Relaxed structures from a DFT study of these cases:
- a regular Si-Si bond with added 2 H near the interface of nitrided SiO2 on Si(001)
- a regular Si-Si bond near the interface of nitrided SiO2 on Si(001)

They can include metastable forms and reference structures, such as a clean host or a free molecule. Learned potentials proposed many of the starting structures, and made any amorphous part.

A periodic cell (H7N9O79Si169, charge +2), relaxed in r2SCAN:
264
Lattice="12.1738 0 0 0 12.1738 0 0.1774 0.0424 29.7856" pbc="T T T"
O 0.749 5.754 0.137
O 4.866 9.844 0.181
Si 1.618 0.274 0.348
O 7.222 2.575 0.325
Si 10.702 11.727 0.317
Si 8.768 3.046 0.538
Si 4.036 5.382 0.531
Si 5.781 1.907 0.648
O 1.305 3.392 0.628
Si 10.778 7.881 0.582
Si 6.364 10.368 0.594
Si 8.492 6.997 0.71
Si 3.414 9.274 0.705
Si 0.083 6.339 1.552
Si 9.802 1.263 1.74
Si 1.42 2.206 1.744
Si 10.94 9.878 1.809
Si 4.861 3.672 1.899
Si 8.614 4.965 1.885
Si 3.758 7.282 1.876
Si 7.352 8.642 1.903
Si 6.103 0.035 2.011
Si 2.42 10.933 1.969
Si 11.651 1.843 3.095
Si 10.562 5.442 3.08
Si 1.839 6.76 3.119
Si 8.03 0.619 3.205
Si 3.09 2.974 3.243
Si 6.744 4.322 3.187
Si 5.557 7.922 3.233
Si 9.164 9.29 3.239
Si 0.591 10.311 3.237
Si 4.24 11.638 3.295
Si 9.857 7.324 4.447
Si 0.035 0.033 4.539
Si 7.378 2.477 4.538
Si 11.06 3.653 4.522
Si 2.433 4.889 4.489
Si 6.151 6.106 4.599
Si 1.252 8.509 4.587
Si 4.902 9.757 4.578
Si 3.699 1.252 4.688
Si 8.577 11.032 4.663
Si 5.576 1.858 5.944
Si 9.213 3.082 5.883
Si 0.664 4.281 5.909
Si 4.274 5.494 5.877
Si 8.025 6.725 5.864
Si 11.597 7.928 5.914
Si 3.081 9.14 5.925
Si 6.722 10.389 5.94
Si 1.838 0.628 5.951
Si 10.426 11.617 5.957
Si 6.137 0.029 7.316
Si 9.803 1.273 7.29
Si 1.261 2.474 7.299
Si 4.914 3.689 7.272
Si 8.6 4.907 7.262
Si 0.043 6.107 7.274
Si 3.693 7.308 7.279
Si 7.378 8.538 7.254
Si 11.015 9.759 7.29
Si 2.473 10.967 7.287
Si 7.983 0.636 8.637
Si 3.097 3.073 8.643
Si 6.751 4.312 8.612
Si 10.405 5.521 8.642
Si 1.862 6.714 8.638
Si 5.538 7.93 8.612
Si 9.179 9.158 8.636
Si 0.665 10.355 8.65
Si 4.295 11.588 8.643
Si 11.616 1.876 8.657
Si 12.231 0.024 9.986
Si 3.678 1.235 9.997
Si 7.362 2.471 9.964
Si 11.021 3.709 10.006
Si 2.494 4.904 10.009
Si 6.144 6.125 10
Si 9.782 7.34 10.012
Si 1.266 8.533 10.013
Si 4.911 9.751 9.989
Si 8.576 10.979 10.001
Si 5.528 1.857 11.297
Si 9.184 3.105 11.324
Si 6.732 10.372 11.343
Si 10.416 11.581 11.338
Si 1.862 0.618 11.373
Si 0.683 4.283 11.375
Si 4.308 5.562 11.373
Si 7.959 6.722 11.379
Si 11.604 7.953 11.374
Si 3.087 9.137 11.372
Si 9.831 1.271 12.629
Si 4.945 3.692 12.63
Si 6.103 0.039 12.668
Si 1.278 2.443 12.74
Si 8.572 4.884 12.735
Si 12.236 6.121 12.701
Si 7.33 8.554 12.721
Si 10.998 9.78 12.746
Si 2.439 10.944 12.731
Si 3.708 7.371 12.804
Si 7.985 0.697 13.911
Si 3.184 3.053 14.011
Si 4.271 11.569 14.04
Si 11.614 1.8 14.084
Si 6.705 4.281 14.063
Si 10.447 5.46 14.063
Si 1.833 6.734 14.132
Si 9.146 9.165 14.07
Si 5.549 8.001 14.183
Si 0.635 10.33 14.162
Si 2.53 4.842 15.346
Si 8.499 11.081 15.289
Si 3.756 1.234 15.385
Si 7.342 2.427 15.359
Si 9.791 7.29 15.352
Si 11.061 3.636 15.451
Si 6.153 6.085 15.462
Si 12.215 12.167 15.511
Si 1.18 8.508 15.584
Si 4.953 9.896 15.552
H 8.584 4.964 16.404
Si 9.012 3.53 16.582
Si 1.859 0.903 16.736
Si 5.744 1.293 16.652
Si 0.89 3.878 16.706
Si 4.172 5.826 16.724
Si 7.932 6.968 16.72
Si 6.607 11.226 16.714
Si 10.18 11.903 16.675
H 9.798 1.171 16.848
Si 3.181 8.893 16.809
Si 11.385 8.04 16.884
H 10.816 9.414 16.903
O 3.701 7.358 17.009
O 7.272 8.501 17.004
O 1.358 2.393 17.245
H 5.554 1.854 18.015
O 0.741 4.888 17.964
O 2.314 12.142 18.002
O 8.991 3.395 18.211
O 4.231 5.16 18.21
N 9.967 11.198 18.256
N 3.014 9.484 18.445
O 0.42 10.432 18.401
N 7.185 10.804 18.359
Si 7.048 9.092 18.517
Si 1.954 10.785 18.828
Si 8.406 6.663 19.02
O 5.566 8.719 19.004
Si 8.497 11.652 19.091
O 8.275 1.1 19.197
Si 11.213 10.518 19.25
Si 11.191 7.435 19.262
O 8.12 8.254 19.422
Si 8.388 2.689 19.537
O 7.157 5.771 19.51
Si 0.849 5.204 19.55
Si 4.078 8.73 19.612
Si 3.816 5.579 19.736
N 9.949 6.181 19.668
O 0.435 6.77 19.732
O 6.897 3.223 19.945
O 3.714 7.183 19.936
O 2.352 4.958 20.078
N 10.977 8.973 20.085
O 11.884 4.316 20.28
O 1.972 11.031 20.419
O 11.332 11.674 20.4
Si 6.551 4.697 20.551
O 8.746 11.176 20.624
Si 10.367 4.769 20.702
O 4.955 4.909 20.672
N 9.405 3.268 20.821
O 4.054 9.616 20.971
Si 10.085 11.657 21.443
Si 2.928 10.576 21.644
Si 10.741 8.979 21.821
O 7.347 5 21.932
O 9.845 0.876 22.13
O 10.495 5.327 22.238
Si 9.324 2.381 22.339
O 9.437 8.146 22.276
O 3.489 11.943 22.29
O 10.473 10.466 22.437
O 12.051 8.45 22.615
O 2.173 9.711 22.767
O 7.854 2.231 23.047
O 5.853 0.502 23.09
O 10.388 3.003 23.366
Si 7.041 5.641 23.384
Si 10.997 4.485 23.534
O 5.446 5.5 23.468
O 7.403 7.212 23.544
Si 4.31 0.323 23.551
O 0.431 4.436 23.596
Si 0.967 9.095 23.626
Si 8.723 8.145 23.741
Si 6.992 1.222 23.994
O 2.898 5.238 24.011
O 3.86 1.78 24.144
O 8.383 9.637 24.305
O 7.797 4.782 24.533
O 7.925 0.07 24.586
Si 4.374 5.422 24.641
O 1.467 7.904 24.599
O 0.38 10.254 24.579
Si 1.571 4.635 24.71
H 9.613 7.503 24.703
O 4.143 11.408 24.742
O 10.384 5.049 24.916
O 10.292 11.429 25.09
O 6.189 1.95 25.247
Si 8.734 10.981 25.15
Si 4.632 2.457 25.429
O 1.87 3.283 25.542
O 4.658 4.077 25.504
O 4.527 6.781 25.507
Si 8.984 4.645 25.63
Si 11.67 10.909 25.741
O 1.084 5.64 25.858
O 5.356 9.388 25.876
Si 0.909 7.216 25.951
Si 4.353 10.648 26.131
O 9.061 3.142 26.237
O 11.512 7.46 26.21
Si 5.27 7.864 26.454
O 0.36 12.059 26.479
O 2.973 9.999 26.71
O 8.362 10.745 26.709
O 6.752 7.374 26.795
N 3.77 2.033 26.89
O 8.72 5.646 26.855
O 11.271 9.895 26.934
Si 2.291 2.926 27.062
O 1.706 7.754 27.24
O 9.231 8.194 27.277
Si 10.828 8.407 27.316
O 4.858 11.732 27.251
O 10.804 1.494 27.492
Si 8.155 7.008 27.477
H 7.276 1.327 27.616
Si 9.396 2.267 27.56
Si 12.25 0.847 27.746
Si 2.87 8.73 27.72
N 8.229 1.051 27.82
O 1.165 2.018 27.75
O 4.308 7.964 27.764
Si 4.208 0.835 28.029
O 2.344 4.243 28.038
Si 8.437 11.555 28.103
O 9.531 3.31 28.821
O 11.371 8.083 28.797
O 9.849 11.349 28.903
O 2.954 0.393 28.968
O 5.335 1.474 29.008
O 7.292 10.866 29.024
O 7.93 6.786 29.056
H 5.135 5.633 29.171
O 2.559 9.183 29.234
N 0.216 0.103 29.342
Si 2.094 4.69 29.586

A periodic cell (H7N9O79Si169, charge +1, net moment 1 μB), relaxed in r2SCAN:
264
Lattice="12.1738 0 0 0 12.1738 0 0.1774 0.0424 29.7856" pbc="T T T"
O 0.75 5.764 0.125
O 4.863 9.841 0.169
O 7.222 2.581 0.317
Si 10.701 11.717 0.324
Si 1.619 0.278 0.357
Si 4.036 5.376 0.539
Si 8.77 3.044 0.553
O 1.291 3.404 0.641
Si 10.768 7.882 0.591
Si 6.362 10.361 0.596
Si 5.784 1.907 0.654
Si 8.489 6.992 0.727
Si 3.412 9.274 0.709
Si 0.079 6.337 1.547
Si 9.799 1.252 1.736
Si 1.418 2.202 1.743
Si 10.941 9.872 1.815
Si 4.86 3.662 1.899
Si 8.616 4.959 1.89
Si 3.758 7.282 1.869
Si 7.35 8.641 1.907
Si 6.105 0.029 2.002
Si 2.421 10.93 1.968
Si 11.652 1.829 3.097
Si 10.568 5.432 3.084
Si 1.841 6.748 3.116
Si 8.032 0.604 3.209
Si 3.089 2.961 3.244
Si 6.744 4.311 3.192
Si 5.558 7.909 3.236
Si 9.167 9.277 3.247
Si 0.597 10.296 3.243
Si 4.245 11.626 3.295
Si 9.864 7.314 4.448
Si 0.039 0.018 4.536
Si 7.383 2.462 4.533
Si 11.065 3.639 4.519
Si 2.436 4.875 4.484
Si 6.155 6.095 4.598
Si 1.256 8.495 4.586
Si 4.903 9.746 4.574
Si 3.703 1.236 4.684
Si 8.579 11.019 4.665
Si 5.58 1.837 5.94
Si 9.218 3.061 5.882
Si 0.672 4.261 5.909
Si 4.279 5.474 5.876
Si 8.034 6.705 5.865
Si 11.609 7.904 5.921
Si 3.089 9.121 5.927
Si 6.727 10.366 5.942
Si 1.844 0.609 5.951
Si 10.434 11.597 5.96
Si 9.809 1.253 7.288
Si 1.269 2.454 7.298
Si 4.919 3.666 7.266
Si 8.608 4.886 7.257
Si 0.059 6.082 7.279
Si 3.701 7.288 7.276
Si 7.385 8.516 7.253
Si 11.025 9.738 7.29
Si 2.48 10.948 7.285
Si 6.143 12.182 7.312
Si 7.991 0.607 8.637
Si 3.106 3.048 8.646
Si 6.757 4.276 8.603
Si 10.417 5.489 8.64
Si 1.886 6.68 8.648
Si 5.549 7.898 8.611
Si 9.19 9.13 8.637
Si 4.304 11.567 8.644
Si 11.625 1.85 8.656
Si 0.679 10.327 8.652
Si 3.693 1.217 10.002
Si 7.375 2.444 9.963
Si 11.035 3.682 10.008
Si 2.522 4.872 10.031
Si 6.145 6.081 9.989
Si 9.794 7.307 10.009
Si 1.281 8.501 10.014
Si 4.921 9.723 9.981
Si 8.586 10.951 10.001
Si 0.068 12.171 9.982
Si 5.547 1.83 11.309
Si 9.199 3.066 11.325
Si 6.743 10.334 11.339
Si 10.432 11.551 11.338
Si 1.873 0.595 11.371
Si 0.692 4.259 11.381
Si 4.347 5.506 11.409
Si 7.962 6.661 11.352
Si 11.62 7.916 11.371
Si 3.11 9.098 11.37
Si 9.851 1.239 12.634
Si 1.301 2.425 12.74
Si 5.018 3.647 12.7
Si 8.583 4.845 12.734
Si 12.245 6.093 12.72
Si 7.313 8.477 12.681
Si 11.006 9.741 12.738
Si 2.453 10.913 12.714
Si 6.118 12.179 12.666
Si 3.723 7.331 12.812
Si 8.009 0.637 13.911
Si 3.202 3.033 14.02
Si 9.138 9.056 13.999
Si 4.279 11.541 14.03
Si 11.628 1.807 14.088
Si 10.435 5.432 14.061
Si 1.847 6.707 14.135
Si 0.652 10.309 14.143
Si 6.81 4.202 14.157
Si 5.57 7.942 14.188
Si 8.449 10.928 15.201
Si 3.77 1.208 15.381
Si 2.562 4.829 15.363
Si 9.781 7.245 15.364
Si 7.514 2.341 15.464
Si 11.063 3.659 15.461
Si 6.177 6.025 15.505
Si 4.949 9.854 15.534
Si 12.232 12.155 15.482
Si 1.191 8.495 15.578
H 9.57 0.919 16.388
Si 10.164 11.705 16.525
Si 5.779 1.264 16.622
Si 1.863 0.904 16.736
Si 0.898 3.885 16.689
Si 7.924 6.97 16.741
Si 6.599 11.195 16.662
Si 4.187 5.811 16.75
Si 3.183 8.878 16.801
H 10.812 9.429 16.849
Si 9.41 2.823 16.91
Si 11.381 8.049 16.857
O 3.717 7.35 17.027
O 7.278 8.505 17.008
O 1.363 2.396 17.233
H 10.358 2.079 17.795
H 5.571 1.758 18.009
O 0.74 4.891 17.957
O 2.305 12.161 18.021
O 8.636 3.663 18.145
N 9.963 11.283 18.203
O 4.231 5.169 18.253
N 7.196 10.836 18.319
N 3.008 9.499 18.431
O 0.407 10.449 18.373
Si 7.056 9.127 18.513
Si 1.941 10.791 18.818
Si 8.375 6.679 19.038
O 5.57 8.765 19.002
Si 8.481 11.754 19.017
O 8.234 1.215 19.099
Si 11.165 7.477 19.235
Si 11.193 10.568 19.206
O 8.117 8.283 19.421
Si 8.271 2.816 19.5
Si 0.826 5.238 19.535
O 7.12 5.83 19.588
Si 4.079 8.766 19.6
N 9.931 6.226 19.666
O 0.409 6.807 19.703
Si 3.791 5.621 19.759
O 3.703 7.227 19.937
O 6.796 3.263 20.034
N 10.942 9.024 20.047
O 2.321 5.011 20.094
O 11.859 4.357 20.272
O 1.942 11.017 20.416
O 11.321 11.718 20.358
Si 6.498 4.755 20.618
O 8.722 11.295 20.557
Si 10.344 4.821 20.688
O 4.906 4.982 20.744
N 9.351 3.34 20.77
O 4.056 9.653 20.961
Si 10.067 11.726 21.388
Si 2.906 10.578 21.639
Si 10.697 9.035 21.781
O 7.324 5.03 21.987
O 9.853 0.949 22.074
O 10.481 5.372 22.229
O 9.397 8.198 22.247
Si 9.282 2.433 22.285
O 3.447 11.948 22.3
O 10.415 10.525 22.386
O 12.005 8.51 22.58
O 2.167 9.688 22.755
O 7.818 2.245 22.997
O 5.827 0.505 23.076
O 10.331 3.053 23.33
Si 7.029 5.67 23.437
Si 10.965 4.519 23.524
O 5.431 5.566 23.504
Si 4.289 0.32 23.552
O 0.398 4.448 23.608
O 7.43 7.229 23.605
Si 0.93 9.115 23.605
Si 8.738 8.185 23.738
Si 6.971 1.24 23.964
O 2.874 5.243 24.007
O 3.837 1.774 24.148
O 8.381 9.672 24.301
O 0.368 10.299 24.542
O 7.922 0.101 24.558
O 7.759 4.78 24.578
O 1.384 7.913 24.586
Si 1.549 4.641 24.715
Si 4.341 5.439 24.656
H 9.683 7.572 24.665
O 4.144 11.397 24.737
O 10.35 5.072 24.909
Si 8.731 11.019 25.141
O 10.287 11.471 25.076
O 6.175 1.969 25.219
Si 4.617 2.461 25.424
O 1.854 3.29 25.545
O 4.636 4.082 25.494
O 4.469 6.786 25.541
Si 8.969 4.65 25.652
Si 11.659 10.927 25.723
O 1.081 5.652 25.865
O 5.344 9.383 25.893
Si 0.871 7.224 25.957
Si 4.347 10.651 26.137
O 11.475 7.426 26.242
O 9.066 3.148 26.254
Si 5.241 7.861 26.478
O 0.355 12.051 26.487
O 2.963 10.012 26.714
O 8.36 10.779 26.697
O 6.717 7.348 26.812
N 3.764 2.039 26.889
O 8.716 5.654 26.874
O 11.245 9.881 26.878
Si 2.282 2.928 27.065
O 1.677 7.787 27.228
O 4.854 11.742 27.245
O 9.192 8.207 27.271
Si 10.792 8.411 27.316
O 10.799 1.487 27.488
Si 8.131 7.011 27.493
Si 9.399 2.27 27.579
H 7.268 1.35 27.743
O 1.158 2.015 27.747
Si 2.845 8.747 27.729
Si 12.246 0.841 27.757
O 4.279 7.973 27.784
N 8.232 1.057 27.851
Si 4.207 0.842 28.034
O 2.336 4.241 28.043
Si 8.44 11.556 28.112
O 9.541 3.313 28.835
O 11.337 8.121 28.8
O 9.859 11.332 28.894
O 2.954 0.4 28.969
O 5.345 1.479 29
O 7.295 10.854 29.02
O 7.917 6.792 29.07
H 5.127 5.619 29.17
O 2.54 9.197 29.242
N 0.215 0.097 29.344
Si 2.092 4.692 29.594

A periodic cell (H7N9O79Si169), relaxed in r2SCAN:
264
Lattice="12.1738 0 0 0 12.1738 0 0.1774 0.0424 29.7856" pbc="T T T"
O 0.744 5.764 0.112
O 4.858 9.845 0.164
O 7.224 2.589 0.311
Si 10.717 11.699 0.338
Si 1.633 0.283 0.37
Si 4.028 5.37 0.547
Si 8.776 3.032 0.566
O 1.274 3.407 0.646
Si 10.756 7.886 0.592
Si 6.363 10.346 0.603
Si 5.789 1.909 0.666
Si 8.486 6.983 0.731
Si 3.409 9.279 0.716
Si 0.071 6.337 1.538
Si 9.797 1.237 1.735
Si 1.414 2.201 1.747
Si 10.943 9.863 1.828
Si 4.854 3.655 1.901
Si 8.615 4.951 1.888
Si 3.749 7.283 1.862
Si 7.342 8.628 1.908
Si 6.108 0.022 1.992
Si 2.423 10.93 1.974
Si 11.647 1.823 3.1
Si 10.563 5.434 3.087
Si 1.833 6.743 3.114
Si 8.027 0.599 3.215
Si 6.738 4.31 3.197
Si 5.547 7.902 3.241
Si 3.081 2.959 3.25
Si 9.156 9.273 3.253
Si 0.599 10.29 3.253
Si 4.248 11.627 3.3
Si 9.849 7.314 4.447
Si 0.032 0.011 4.535
Si 7.375 2.457 4.53
Si 11.057 3.634 4.517
Si 2.426 4.871 4.483
Si 6.141 6.089 4.6
Si 1.248 8.488 4.588
Si 4.892 9.742 4.572
Si 3.699 1.23 4.685
Si 8.567 11.014 4.666
Si 5.571 1.839 5.948
Si 9.206 3.061 5.884
Si 0.663 4.255 5.914
Si 4.265 5.471 5.884
Si 8.019 6.705 5.871
Si 11.594 7.902 5.919
Si 3.08 9.115 5.932
Si 6.712 10.363 5.947
Si 1.835 0.603 5.954
Si 10.422 11.597 5.961
Si 9.794 1.251 7.287
Si 1.26 2.444 7.302
Si 4.906 3.663 7.274
Si 8.594 4.885 7.258
Si 12.208 6.078 7.271
Si 3.685 7.282 7.282
Si 7.367 8.517 7.259
Si 11.011 9.737 7.287
Si 2.465 10.941 7.289
Si 6.127 12.178 7.316
Si 7.975 0.604 8.641
Si 6.744 4.279 8.611
Si 10.4 5.488 8.645
Si 1.854 6.677 8.642
Si 5.53 7.903 8.624
Si 9.175 9.132 8.639
Si 11.607 1.848 8.658
Si 3.096 3.034 8.661
Si 0.66 10.325 8.656
Si 4.285 11.564 8.655
Si 3.682 1.203 10.032
Si 7.352 2.439 9.966
Si 11.01 3.677 10.012
Si 2.474 4.864 10.02
Si 6.133 6.087 9.995
Si 9.781 7.31 10.01
Si 1.255 8.494 10.016
Si 4.897 9.728 10.001
Si 8.572 10.948 10.009
Si 12.221 12.17 9.986
Si 5.545 1.816 11.34
Si 9.172 3.058 11.326
Si 10.419 11.541 11.35
Si 1.838 0.596 11.388
Si 0.657 4.244 11.398
Si 4.298 5.518 11.366
Si 7.954 6.676 11.362
Si 11.603 7.911 11.385
Si 3.069 9.107 11.382
Si 6.729 10.337 11.355
Si 9.835 1.234 12.638
Si 4.928 3.665 12.652
Si 8.555 4.841 12.726
Si 12.219 6.081 12.736
Si 7.315 8.492 12.705
Si 2.397 10.916 12.738
Si 6.145 12.168 12.722
Si 1.247 2.41 12.781
Si 3.699 7.325 12.795
Si 11 9.737 12.759
Si 8.067 0.613 13.99
Si 3.151 3.045 14.027
Si 9.141 9.083 14.037
Si 4.244 11.547 14.012
Si 11.574 1.755 14.138
Si 6.697 4.258 14.068
Si 10.407 5.398 14.07
Si 1.843 6.701 14.131
Si 5.542 7.946 14.165
Si 0.606 10.317 14.214
Si 7.333 2.391 15.343
Si 3.686 1.197 15.364
Si 2.518 4.829 15.4
Si 9.74 7.22 15.357
Si 8.554 10.932 15.352
Si 11.009 3.596 15.501
Si 6.133 6.051 15.506
Si 4.931 9.859 15.487
Si 1.222 8.477 15.59
Si 12.108 12.128 15.613
H 8.552 4.948 16.482
Si 5.692 1.265 16.573
Si 8.936 3.501 16.614
Si 6.565 11.214 16.591
Si 0.851 3.867 16.718
Si 1.805 0.885 16.756
Si 4.165 5.81 16.778
Si 7.881 7.002 16.758
Si 11.432 7.873 16.808
Si 3.227 8.891 16.805
H 10.869 9.258 16.881
O 7.237 8.555 17.019
Si 10.214 11.42 16.969
O 3.738 7.361 17.056
O 1.327 2.384 17.257
N 9.281 0.477 17.799
H 5.535 1.763 17.967
O 0.71 4.839 18.013
O 2.298 0.027 18.066
H 9.806 1.285 18.109
O 8.88 3.293 18.242
O 4.215 5.199 18.302
O 0.616 10.233 18.289
N 7.121 10.92 18.277
N 3.18 9.577 18.417
Si 7.087 9.217 18.518
Si 2.039 10.785 18.819
Si 11.279 10.402 18.872
Si 8.158 12.099 18.988
Si 8.383 6.824 19.069
O 5.678 8.745 19.132
Si 11.198 7.405 19.178
O 8.263 8.456 19.355
O 7.681 1.343 19.65
Si 8.137 2.899 19.623
Si 0.807 5.19 19.585
Si 4.153 8.804 19.621
O 7.06 6.204 19.748
N 9.909 6.233 19.677
O 0.411 6.759 19.739
Si 3.745 5.691 19.788
O 6.73 3.648 19.855
O 3.631 7.297 19.92
N 11.006 8.978 19.904
O 11.296 11.721 19.876
O 2.31 5.006 20.139
O 11.815 4.341 20.327
O 8.787 11.31 20.271
O 1.966 10.995 20.422
Si 6.455 5.02 20.649
Si 10.302 4.85 20.729
N 9.265 3.42 20.83
O 4.864 5.173 20.835
O 4.11 9.685 20.988
Si 10.15 11.767 21.032
Si 10.767 9.091 21.625
Si 2.934 10.581 21.653
O 9.971 0.986 21.763
O 7.312 5.08 22.017
O 9.448 8.31 22.147
O 10.559 10.635 22.089
Si 9.349 2.39 22.238
O 10.464 5.379 22.28
O 3.447 11.963 22.314
O 12.041 8.567 22.484
O 2.216 9.677 22.773
O 7.925 2.144 23.002
O 5.844 0.516 23.058
O 10.43 2.983 23.274
Si 10.992 4.476 23.528
Si 7.098 5.7 23.487
Si 4.312 0.326 23.555
O 0.429 4.462 23.604
O 5.499 5.704 23.588
Si 0.929 9.135 23.566
O 7.623 7.217 23.656
Si 8.905 8.213 23.681
Si 6.999 1.211 23.965
O 2.923 5.232 23.977
O 3.859 1.777 24.152
O 8.503 9.668 24.288
H 9.951 7.636 24.519
O 0.365 10.339 24.474
O 7.886 0.045 24.592
O 7.787 4.725 24.578
O 1.31 7.924 24.566
Si 1.594 4.646 24.698
Si 4.364 5.465 24.676
O 4.194 11.396 24.736
O 10.373 4.977 24.931
O 10.311 11.528 25.055
O 6.204 1.976 25.197
Si 8.775 11.014 25.151
Si 4.646 2.467 25.422
O 1.887 3.295 25.532
O 4.678 4.09 25.476
O 4.4 6.793 25.6
Si 8.98 4.59 25.671
Si 11.669 10.928 25.687
O 1.162 5.664 25.854
O 5.362 9.372 25.915
Si 0.873 7.223 25.957
Si 4.375 10.654 26.145
O 9.059 3.092 26.272
O 11.479 7.331 26.293
Si 5.226 7.854 26.51
O 0.373 12.005 26.504
O 2.981 10.029 26.71
O 8.42 10.75 26.705
O 6.693 7.291 26.811
O 11.228 9.821 26.77
N 3.789 2.047 26.885
O 8.707 5.61 26.874
Si 2.295 2.921 27.058
O 1.677 7.827 27.209
O 9.177 8.163 27.205
O 4.874 11.749 27.249
Si 10.774 8.379 27.292
O 10.809 1.449 27.482
Si 8.121 6.974 27.482
Si 9.408 2.227 27.604
O 1.164 1.996 27.71
Si 2.844 8.774 27.738
Si 12.26 0.814 27.762
O 4.276 7.996 27.818
N 8.247 1.014 27.891
H 7.28 1.314 27.854
Si 4.224 0.85 28.04
O 2.333 4.225 28.046
Si 8.468 11.513 28.13
O 9.558 3.284 28.844
O 11.292 8.171 28.795
O 9.893 11.283 28.897
O 2.965 0.416 28.97
O 5.363 1.485 29
O 7.316 10.804 29.02
O 7.927 6.789 29.061
H 5.111 5.608 29.169
O 2.527 9.223 29.245
N 0.231 0.089 29.35
Si 2.085 4.686 29.598
